Relaxed surfaces of RuMo5 (P-3m1)

Miller indices refer to the conventional cell with roughly a = 4.4 Å, c = 5.4 Å. A slab's termination, or an adsorbate's site, needn't be the most stable one. Unless it was free, the lattice is the bulk crystal's, which may come from another functional.

A (10-10) slab (20 Mo and 4 Ru atoms), relaxed in r2SCAN+rVV10:
24
Lattice="4.4062 0 0 0 5.4262 0 0 0 28.5714" pbc="T T F"
Mo 0 0.993 7.464
Mo 0 3.707 7.471
Ru 2.203 0.139 8.514
Mo 2.203 2.772 8.52
Mo 0 1.761 9.839
Mo 0 4.437 9.798
Mo 2.203 0.859 11.053
Mo 2.203 3.626 11.101
Ru 0 0.053 12.428
Mo 0 2.709 12.396
Mo 2.203 4.511 13.626
Mo 2.203 1.798 13.655
Mo 0 0.915 14.945
Mo 0 3.628 14.917
Ru 2.203 5.373 16.143
Mo 2.203 2.718 16.176
Mo 0 1.8 17.47
Mo 0 4.567 17.518
Mo 2.203 3.665 18.732
Mo 2.203 0.989 18.773
Mo 0 2.654 20.051
Ru 0 5.287 20.058
Mo 2.203 1.719 21.1
Mo 2.203 4.434 21.108

A (0001) slab (15 Mo and 3 Ru atoms), relaxed in r2SCAN+rVV10 with the first 8 atoms held:
18
Lattice="4.4062 0 0 -2.2031 3.8158 0 0 0 29.9196" pbc="T T F"
Ru 0 0 11.777
Mo 2.203 1.272 12.716
Mo 0 2.544 13.561
Mo 0 0 14.49
Mo 2.203 1.272 15.419
Mo 0 2.544 16.264
Ru 0 0 17.203
Mo 2.203 1.272 18.142
Mo 2.203 1.272 7.503
Mo 0 2.544 8.225
Mo 0 0 8.916
Mo 2.203 1.272 9.992
Mo 0 2.544 10.804
Mo 0 2.544 19.015
Mo 0 0 19.937
Mo 2.203 1.272 20.862
Mo 0 2.544 21.714
Ru 0 0 22.362

A (10-11) slab (50 Mo and 10 Ru atoms), relaxed in r2SCAN+rVV10:
60
Lattice="4.4062 0 0 0 13.2672 0 0 0 30.1866" pbc="T T F"
Mo 0 2.025 7.516
Mo 2.203 0.634 7.949
Mo 0 7.306 8.025
Mo 0 12.483 8.419
Mo 2.203 5.925 8.498
Ru 0 4.306 9.007
Ru 2.203 11.069 9.041
Mo 2.203 2.981 9.1
Mo 0 9.561 9.219
Mo 0 1.496 9.928
Mo 2.203 8.19 9.855
Mo 2.203 0.044 10.398
Mo 0 6.702 10.372
Mo 2.203 5.197 10.91
Mo 0 11.811 10.959
Mo 0 3.73 11.478
Mo 2.203 10.363 11.466
Ru 2.203 2.34 11.846
Ru 0 8.947 11.872
Mo 0 0.729 12.527
Mo 2.203 7.38 12.489
Mo 0 5.955 13.026
Mo 2.203 12.587 13.051
Mo 2.203 4.454 13.579
Mo 0 11.065 13.588
Mo 0 2.979 14.032
Mo 2.203 9.595 14.041
Mo 2.203 1.544 14.574
Mo 0 8.15 14.573
Ru 0 0.049 15.093
Ru 2.203 6.682 15.093
Mo 0 5.214 15.614
Mo 2.203 11.82 15.612
Mo 2.203 3.769 16.146
Mo 0 10.385 16.154
Mo 0 2.3 16.599
Mo 2.203 8.911 16.608
Mo 2.203 0.777 17.135
Mo 0 7.409 17.161
Mo 2.203 5.985 17.698
Mo 0 12.635 17.66
Ru 0 4.417 18.315
Ru 2.203 11.025 18.341
Mo 2.203 3.002 18.72
Mo 0 9.634 18.708
Mo 0 1.553 19.227
Mo 2.203 8.168 19.276
Mo 2.203 0.054 19.789
Mo 0 6.663 19.815
Mo 2.203 5.174 20.331
Mo 0 11.869 20.258
Mo 0 3.804 20.968
Ru 2.203 2.295 21.146
Mo 2.203 10.383 21.087
Ru 0 9.058 21.18
Mo 2.203 7.439 21.689
Mo 0 0.882 21.768
Mo 0 6.058 22.162
Mo 2.203 12.73 22.237
Mo 0 11.339 22.671

A (10-12) slab (25 Mo and 5 Ru atoms), relaxed in r2SCAN+rVV10:
30
Lattice="4.4062 0 0 0 9.3641 0 0 0 23.4811" pbc="T T F"
Mo 2.203 1.65 7.313
Mo 2.203 4.726 7.341
Mo 0 6.223 7.388
Mo 2.203 7.803 7.365
Mo 0 0.048 7.482
Ru 0 3.086 7.466
Ru 2.203 0.059 9.521
Mo 0 1.576 9.536
Mo 2.203 3.143 9.519
Mo 0 4.726 9.483
Mo 2.203 6.303 9.535
Mo 0 7.819 9.473
Mo 0 0.021 11.721
Mo 2.203 1.607 11.741
Mo 2.203 4.72 11.722
Ru 0 6.289 11.741
Mo 0 3.192 11.76
Mo 2.203 7.857 11.76
Mo 0 1.637 13.945
Mo 2.203 6.274 13.946
Mo 2.203 0.071 13.962
Ru 2.203 3.154 13.96
Mo 0 4.758 14.008
Mo 0 7.851 13.998
Ru 0 0.127 16.015
Mo 0 3.165 15.999
Mo 2.203 4.775 16.116
Mo 0 6.354 16.094
Mo 2.203 7.851 16.14
Mo 2.203 1.563 16.168

A (11-20) slab (25 Mo and 5 Ru atoms), relaxed in r2SCAN+rVV10:
30
Lattice="5.4262 0 0 0 7.6317 0 0 0 23.3923" pbc="T T F"
Mo 2.713 0 7.311
Mo 0.922 2.516 7.314
Mo 4.504 5.116 7.314
Mo 3.608 2.531 7.398
Mo 1.818 5.101 7.398
Ru 0 0 7.454
Mo 2.713 3.816 9.43
Mo 1.771 1.276 9.486
Mo 4.472 1.291 9.455
Ru 0 3.816 9.543
Mo 0.954 6.341 9.455
Mo 3.655 6.355 9.486
Ru 0 0 11.696
Mo 2.713 0 11.696
Mo 0.926 2.538 11.696
Mo 3.618 2.543 11.696
Mo 1.808 5.088 11.696
Mo 4.501 5.094 11.696
Ru 0 3.816 13.849
Mo 1.771 1.276 13.906
Mo 4.472 1.291 13.937
Mo 0.954 6.341 13.937
Mo 3.655 6.355 13.906
Mo 2.713 3.816 13.963
Ru 0 0 15.939
Mo 3.608 2.531 15.994
Mo 1.818 5.101 15.994
Mo 2.713 0 16.081
Mo 0.922 2.516 16.078
Mo 4.504 5.116 16.078

A (21-32) slab (45 Mo and 9 Ru atoms), relaxed in r2SCAN+rVV10:
54
Lattice="6.9899 0 0 -1.4349 10.249 0 0 0 24.8005" pbc="T T F"
Mo 4.962 4.064 7.432
Mo 0.726 0.63 7.487
Mo -0.028 5.736 7.456
Mo 2.08 7.426 7.5
Mo 4.169 9.155 7.459
Ru 2.903 2.345 7.582
Mo 3.518 0 8.452
Mo 0.704 3.437 8.514
Mo 4.857 6.895 8.546
Ru 0.013 8.643 8.528
Mo 5.608 1.785 8.575
Mo 2.822 5.152 8.584
Ru 5.501 4.523 9.832
Mo 0.625 6.227 9.789
Mo 4.797 9.685 9.81
Mo 1.366 1.124 9.857
Mo 3.438 2.851 9.897
Mo 2.7 7.983 9.87
Ru 4.113 0.564 11.02
Mo 6.273 2.277 11.118
Mo 1.329 3.996 11.128
Mo 3.443 5.714 11.117
Mo 5.529 7.383 11.096
Mo 0.574 9.099 11.101
Mo 6.937 0.017 12.404
Mo 2.06 1.725 12.4
Mo 4.173 3.432 12.397
Mo 6.238 5.139 12.409
Ru 1.343 6.849 12.4
Mo 3.437 8.56 12.392
Mo 4.837 1.173 13.682
Mo 2.111 4.599 13.7
Mo 4.146 6.316 13.705
Mo -0.758 7.985 13.684
Mo 1.356 9.703 13.673
Ru 0.008 2.886 13.781
Mo 0.682 0.599 14.903
Mo 2.754 2.325 14.943
Mo -0.015 5.716 14.93
Mo 4.878 4.014 14.991
Mo 2.06 7.472 15.012
Ru 4.174 9.176 14.969
Mo 5.502 1.665 16.226
Mo -0.137 8.547 16.216
Mo 3.416 0.012 16.287
Mo 0.602 3.449 16.349
Ru 2.672 5.056 16.272
Mo 4.818 6.804 16.255
Ru 1.218 1.105 17.219
Mo 3.394 2.82 17.314
Mo 5.506 4.544 17.341
Mo 0.605 6.272 17.3
Mo 2.713 7.963 17.345
Mo 4.713 9.635 17.368

A (01-14) slab (45 Mo and 9 Ru atoms), relaxed in r2SCAN+rVV10:
54
Lattice="4.4062 0 0 0 16.1992 0 0 0 24.8708" pbc="T T F"
Mo 0 2.717 7.486
Mo 0 5.303 7.468
Mo 0 7.981 7.511
Mo 0 10.747 7.489
Mo 0 13.442 7.485
Ru 0 0.007 7.595
Mo 2.203 0.839 8.546
Ru 2.203 3.46 8.491
Mo 2.203 11.701 8.525
Mo 2.203 6.202 8.563
Mo 2.203 8.902 8.624
Mo 2.203 14.349 8.601
Mo 0 4.538 9.842
Mo 0 9.946 9.818
Mo 0 1.819 9.879
Ru 0 7.286 9.902
Mo 0 12.599 9.896
Mo 0 15.283 9.896
Mo 2.203 2.742 11.119
Mo 2.203 5.429 11.126
Ru 2.203 10.768 11.083
Mo 2.203 13.491 11.123
Mo 2.203 0.007 11.158
Mo 2.203 8.079 11.174
Mo 0 0.903 12.407
Mo 0 6.282 12.435
Mo 0 8.994 12.409
Ru 0 14.382 12.435
Mo 0 3.57 12.462
Mo 0 11.661 12.464
Mo 2.203 4.485 13.696
Mo 2.203 7.135 13.745
Mo 2.203 12.557 13.713
Mo 2.203 15.272 13.747
Ru 2.203 1.796 13.787
Mo 2.203 9.822 13.752
Ru 0 5.278 14.969
Mo 0 8.026 15.028
Mo 0 10.745 14.991
Mo 0 13.48 14.974
Mo 0 16.164 14.974
Mo 0 2.618 15.053
Mo 2.203 3.662 16.246
Mo 2.203 0.863 16.346
Mo 2.203 6.362 16.307
Mo 2.203 11.725 16.324
Mo 2.203 14.414 16.27
Ru 2.203 9.104 16.38
Ru 0 12.557 17.275
Mo 0 1.817 17.382
Mo 0 4.583 17.36
Mo 0 7.261 17.403
Mo 0 9.847 17.385
Mo 0 15.321 17.386

A (10-13) slab (70 Mo and 14 Ru atoms), relaxed in r2SCAN+rVV10:
84
Lattice="4.4062 0 0 0 25.3369 0 0 0 26.0209" pbc="T T F"
Ru 0 0.238 7.515
Mo 2.203 1.574 7.699
Mo 0 14.377 7.732
Mo 0 3.131 7.979
Mo 2.203 15.803 7.99
Mo 0 17.415 8.147
Mo 2.203 4.565 8.151
Mo 2.203 18.86 8.543
Mo 0 6.193 8.553
Mo 2.203 7.678 8.662
Mo 0 20.46 8.665
Ru 0 9.193 9.075
Ru 2.203 21.846 9.065
Mo 0 23.442 9.13
Mo 2.203 10.75 9.197
Mo 0 12.3 9.444
Mo 2.203 24.92 9.441
Mo 2.203 13.758 9.607
Mo 0 1.138 9.761
Mo 0 15.392 10.012
Mo 2.203 2.707 10.062
Mo 2.203 16.907 10.25
Mo 0 4.241 10.286
Ru 2.203 5.81 10.546
Ru 0 18.42 10.57
Mo 0 7.313 10.831
Mo 2.203 19.985 10.844
Mo 2.203 8.831 11.089
Mo 0 21.478 11.097
Mo 0 10.395 11.328
Mo 2.203 23.045 11.342
Mo 2.203 11.899 11.604
Mo 0 24.566 11.652
Mo 0 13.427 11.846
Mo 2.203 0.721 11.909
Ru 2.203 14.931 12.116
Ru 0 2.308 12.226
Mo 2.203 3.835 12.527
Mo 0 16.518 12.505
Mo 0 5.375 12.734
Mo 2.203 18.029 12.722
Mo 2.203 6.934 13.01
Mo 0 19.603 13.01
Mo 0 8.494 13.287
Mo 2.203 21.176 13.299
Mo 2.203 10.033 13.494
Mo 0 22.688 13.516
Ru 0 11.561 13.795
Ru 2.203 24.274 13.905
Mo 2.203 13.148 14.112
Mo 0 0.442 14.175
Mo 2.203 1.969 14.417
Mo 0 14.64 14.369
Mo 0 3.474 14.693
Mo 2.203 16.161 14.679
Mo 2.203 5.038 14.932
Mo 0 17.727 14.924
Mo 0 6.555 15.19
Mo 2.203 19.22 15.177
Ru 2.203 8.058 15.475
Ru 0 20.786 15.451
Mo 0 9.628 15.735
Mo 2.203 22.299 15.771
Mo 2.203 11.161 15.959
Mo 0 23.813 16.009
Mo 0 12.73 16.26
Mo 2.203 0.11 16.414
Mo 0 1.569 16.577
Mo 2.203 14.286 16.58
Mo 2.203 3.118 16.824
Ru 0 4.675 16.946
Mo 0 15.764 16.891
Ru 2.203 17.36 16.956
Mo 2.203 6.19 17.359
Mo 0 18.746 17.356
Mo 0 7.676 17.468
Mo 2.203 20.346 17.478
Mo 2.203 9.304 17.87
Mo 0 21.79 17.874
Mo 0 10.737 18.042
Mo 2.203 23.402 18.031
Mo 2.203 12.294 18.322
Mo 0 24.828 18.289
Ru 0 13.63 18.506

A (01-11) slab (25 Mo and 5 Ru atoms), relaxed in r2SCAN+rVV10 with the first 12 atoms held:
30
Lattice="4.4062 0 0 -2.2031 6.6336 0 0 0 28.6602" pbc="T T F"
Mo 2.203 2.199 11.978
Ru 0 4.39 11.992
Mo 2.203 6.581 12.006
Mo 0 6.621 13.533
Mo 0 2.171 13.553
Mo 2.203 4.354 13.573
Mo 2.203 2.142 15.128
Mo 0 4.394 15.099
Ru 2.203 6.585 15.113
Mo 0 2.183 16.654
Mo 2.203 4.366 16.674
Mo 0 6.549 16.694
Mo 2.203 4.637 7.424
Mo 0 6.356 7.413
Mo 0 2.18 7.471
Ru 2.203 2.187 8.664
Mo 0 0.036 8.86
Mo 0 4.334 8.872
Mo 2.203 4.406 10.421
Mo 0 6.628 10.432
Mo 0 2.173 10.507
Ru 2.203 2.144 18.182
Mo 0 4.342 18.183
Mo 2.203 6.591 18.172
Mo 2.203 4.381 19.826
Mo 0 2.093 19.877
Mo 0 6.599 19.868
Ru 0 4.334 21.099
Mo 2.203 2.214 21.161
Mo 2.203 6.476 21.203

A (20-21) slab (60 Mo and 12 Ru atoms), relaxed in r2SCAN+rVV10:
72
Lattice="4.4062 0 0 0 23.0075 0 0 0 25.3794" pbc="T T F"
Mo 0 2.557 7.597
Mo 2.203 6.384 7.55
Mo 0 17.822 7.577
Mo 2.203 1.24 8.307
Ru 0 5.194 8.315
Mo 2.203 8.929 8.348
Mo 0 12.796 8.415
Ru 2.203 16.747 8.425
Mo 0 20.393 8.366
Mo 2.203 3.74 8.852
Mo 0 15.293 9.033
Mo 0 7.736 9.072
Mo 2.203 19.215 9.124
Mo 0 0.012 9.167
Mo 2.203 11.572 9.215
Ru 0 10.238 9.789
Ru 2.203 21.803 9.83
Mo 2.203 14.14 9.9
Mo 0 2.616 10.04
Mo 2.203 6.371 9.988
Mo 0 17.869 10.048
Mo 2.203 8.961 10.833
Mo 2.203 1.332 10.885
Mo 0 5.139 10.85
Mo 0 12.834 10.871
Mo 2.203 16.594 10.942
Mo 0 20.414 10.85
Ru 2.203 3.859 11.714
Ru 0 15.325 11.702
Mo 0 0.005 11.766
Mo 0 7.721 11.781
Mo 2.203 11.539 11.751
Mo 2.203 19.196 11.825
Mo 0 10.253 12.608
Mo 2.203 21.762 12.576
Mo 2.203 6.429 12.655
Mo 0 17.9 12.725
Mo 0 2.568 12.804
Mo 2.203 14.076 12.771
Mo 2.203 1.317 13.613
Mo 0 5.133 13.555
Mo 0 12.791 13.628
Mo 2.203 16.608 13.599
Ru 2.203 9.004 13.677
Ru 0 20.471 13.665
Mo 0 7.736 14.437
Mo 2.203 3.916 14.529
Mo 2.203 11.495 14.508
Mo 0 15.368 14.547
Mo 2.203 19.19 14.529
Mo 0 22.997 14.494
Mo 2.203 6.46 15.332
Mo 2.203 21.713 15.339
Mo 0 17.958 15.391
Ru 0 2.526 15.55
Mo 0 10.189 15.479
Ru 2.203 14.091 15.591
Mo 2.203 1.31 16.213
Mo 0 12.757 16.165
Mo 0 5.114 16.255
Mo 2.203 9.036 16.346
Mo 2.203 16.594 16.308
Mo 0 20.589 16.528
Mo 2.203 3.937 17.013
Ru 0 7.582 16.954
Mo 2.203 11.534 16.964
Mo 0 15.401 17.032
Mo 0 0.081 17.072
Ru 2.203 19.135 17.064
Mo 2.203 6.507 17.802
Mo 0 17.945 17.829
Mo 2.203 21.773 17.783

A (01-12) slab (25 Mo and 5 Ru atoms), relaxed in r2SCAN+rVV10 with the first 10 atoms held:
30
Lattice="4.4062 0 0 0 9.3641 0 0 0 24.927" pbc="T T F"
Mo 0 3.602 11.004
Mo 2.203 8.29 10.995
Mo 2.203 1.538 11.712
Ru 0 6.22 11.712
Mo 2.203 4.149 12.429
Mo 0 8.837 12.421
Mo 0 2.036 13.207
Mo 2.203 6.712 13.215
Mo 0 4.648 13.923
Ru 2.203 9.33 13.923
Mo 2.203 4.593 7.548
Ru 0 0.208 7.601
Mo 0 2.737 8.067
Mo 2.203 7.197 8.106
Mo 2.203 0.435 8.713
Mo 0 5.15 8.809
Ru 2.203 2.864 9.421
Mo 0 7.723 9.423
Mo 2.203 5.7 10.223
Mo 0 1.018 10.267
Mo 2.203 2.579 14.625
Mo 0 7.283 14.6
Mo 2.203 5.19 15.411
Mo 0 0.531 15.483
Ru 0 3.145 16.236
Mo 2.203 7.785 16.173
Mo 2.203 1.154 16.731
Mo 0 5.83 16.764
Mo 2.203 3.596 17.357
Mo 0 8.237 17.428

A (11-21) slab (60 Mo and 12 Ru atoms), relaxed in r2SCAN+rVV10:
72
Lattice="6.9899 0 0 1.3426 12.7883 0 0 0 26.8275" pbc="T T F"
Ru 0.058 0.071 7.647
Mo 2.109 1.632 7.812
Mo 6.198 8.023 7.885
Mo 4.186 3.34 8.114
Mo 1.346 9.673 8.119
Mo 6.199 5.01 8.411
Mo 3.489 11.33 8.386
Mo 4.089 0.231 8.662
Mo 1.317 6.613 8.719
Mo 6.216 2.012 8.889
Mo 3.398 8.328 8.962
Ru 1.275 3.551 9.291
Ru 5.499 10.024 9.315
Mo 3.487 5.298 9.642
Mo 7.619 11.607 9.61
Mo 1.401 0.612 10.031
Mo 5.528 7 10.011
Mo 3.54 2.299 10.319
Mo 7.719 8.634 10.32
Mo 5.621 3.948 10.714
Mo 2.796 10.339 10.701
Mo 0.696 5.671 10.978
Mo 4.854 12.088 11.016
Ru 5.68 0.904 11.276
Ru 2.824 7.352 11.43
Mo 0.759 2.609 11.711
Mo 4.936 8.985 11.713
Mo 2.786 4.276 12.035
Mo 6.964 10.661 12.048
Mo 4.903 5.894 12.403
Mo 2.042 12.326 12.402
Mo 6.985 7.578 12.741
Mo 2.828 1.19 12.752
Mo 4.897 2.856 13.065
Mo 2.053 9.291 13.066
Ru 7.002 4.587 13.442
Ru 4.154 10.916 13.385
Mo 2.113 6.211 13.761
Mo 6.259 12.647 13.763
Mo 6.986 1.525 14.076
Mo 4.171 7.924 14.087
Mo 2.124 3.177 14.425
Mo 6.253 9.609 14.425
Mo 4.192 4.842 14.78
Mo 1.38 11.227 14.793
Mo 2.065 0.106 15.117
Mo 6.22 6.518 15.115
Ru 1.342 8.151 15.397
Ru 4.133 1.811 15.552
Mo 6.302 3.415 15.812
Mo 3.47 9.832 15.85
Mo 1.371 5.164 16.126
Mo 5.535 11.555 16.114
Mo 6.273 0.415 16.509
Mo 3.437 6.869 16.508
Mo 1.423 2.102 16.797
Mo 5.628 8.503 16.816
Mo 3.537 3.896 17.217
Mo 7.669 10.205 17.186
Ru 5.657 5.479 17.512
Ru 2.891 11.952 17.537
Mo 3.597 0.703 17.939
Mo 0.768 7.174 17.866
Mo 2.849 8.89 18.109
Mo 5.725 2.484 18.166
Mo 0.677 4.173 18.441
Mo 4.957 10.493 18.416
Mo 2.82 5.83 18.709
Mo 6.97 12.163 18.714
Mo 4.958 7.48 18.943
Mo 0.715 1.083 19.016
Ru 2.766 2.643 19.18

A (11-22) slab (30 Mo and 6 Ru atoms), relaxed in r2SCAN+rVV10:
36
Lattice="6.9899 0 0 0 7.6317 0 0 0 24.3151" pbc="T T F"
Mo 6.96 1.325 7.506
Mo 3.472 5.026 7.549
Mo 0.652 3.802 7.984
Ru 4.107 0.011 8.12
Mo 4.975 2.576 8.442
Mo 1.513 6.26 8.571
Mo 2.106 1.334 8.872
Mo 5.607 5.094 8.983
Mo 6.329 0.013 9.512
Ru 2.821 3.688 9.56
Mo 0.039 2.573 10.194
Mo 3.522 6.342 10.214
Mo 4.214 1.277 10.725
Mo 0.753 5.099 10.722
Ru 1.462 0.107 11.237
Mo 4.954 3.855 11.289
Mo 2.186 2.546 11.906
Mo 5.674 6.354 11.866
Mo 6.285 1.27 12.409
Mo 2.797 5.094 12.449
Mo 3.517 7.592 13.026
Ru 0.019 3.709 13.078
Mo 4.257 2.539 13.59
Mo 0.728 6.348 13.593
Mo 1.442 1.243 14.121
Mo 4.949 5.105 14.101
Ru 5.65 0.128 14.755
Mo 2.142 3.802 14.803
Mo 2.864 6.353 15.332
Mo 6.364 2.482 15.443
Mo 6.958 5.187 15.744
Mo 3.496 1.24 15.873
Ru 4.364 3.805 16.195
Mo 0.829 0.013 16.331
Mo 1.51 2.491 16.809
Mo 4.999 6.422 16.766

A (02-21) slab (60 Mo and 12 Ru atoms), relaxed in r2SCAN+rVV10:
72
Lattice="4.4062 0 0 0 23.0075 0 0 0 25.3794" pbc="T T F"
Mo 0 2.749 7.472
Mo 0 9.304 7.775
Mo 2.203 20.8 7.765
Mo 2.203 4.407 7.905
Mo 0 16.154 8.104
Ru 0 0.149 8.45
Ru 2.203 11.508 8.428
Mo 0 6.871 8.558
Mo 2.203 18.383 8.606
Mo 2.203 2.127 8.795
Mo 0 13.656 8.871
Mo 2.203 8.943 9.011
Mo 0 20.409 9.018
Mo 2.203 15.729 9.345
Mo 0 4.306 9.373
Mo 0 11.017 9.586
Mo 2.203 22.449 9.573
Ru 2.203 6.427 9.859
Ru 0 17.865 9.865
Mo 2.203 13.265 10.236
Mo 0 1.755 10.318
Mo 0 8.483 10.615
Mo 2.203 19.976 10.624
Mo 2.203 3.877 10.89
Mo 0 15.319 10.906
Mo 2.203 10.632 11.192
Mo 0 22.153 11.179
Mo 2.203 17.411 11.521
Mo 0 5.934 11.557
Ru 2.203 1.227 11.728
Ru 0 12.716 11.758
Mo 2.203 8.094 12.034
Mo 0 19.595 12.07
Mo 0 3.371 12.409
Mo 2.203 14.871 12.39
Mo 0 10.198 12.693
Mo 2.203 21.726 12.686
Mo 2.203 5.545 12.97
Mo 0 17.053 12.99
Mo 0 0.822 13.346
Mo 2.203 12.328 13.309
Ru 2.203 19.208 13.621
Ru 0 7.689 13.652
Mo 2.203 2.982 13.822
Mo 0 14.513 13.859
Mo 2.203 9.771 14.2
Mo 0 21.292 14.187
Mo 0 5.039 14.489
Mo 2.203 16.604 14.474
Mo 2.203 0.433 14.765
Mo 0 11.948 14.755
Mo 2.203 7.161 15.061
Mo 0 18.659 15.143
Ru 0 2.49 15.52
Ru 2.203 14.059 15.514
Mo 0 9.474 15.806
Mo 2.203 20.906 15.794
Mo 2.203 4.611 16.006
Mo 0 16.195 16.035
Mo 2.203 11.515 16.361
Mo 0 22.981 16.369
Mo 2.203 18.267 16.509
Mo 0 6.79 16.584
Mo 2.203 2.045 16.822
Mo 0 13.541 16.774
Ru 2.203 8.767 16.93
Ru 0 20.416 16.951
Mo 2.203 15.77 17.275
Mo 0 4.509 17.475
Mo 0 11.123 17.614
Mo 2.203 22.62 17.604
Mo 2.203 6.167 17.908
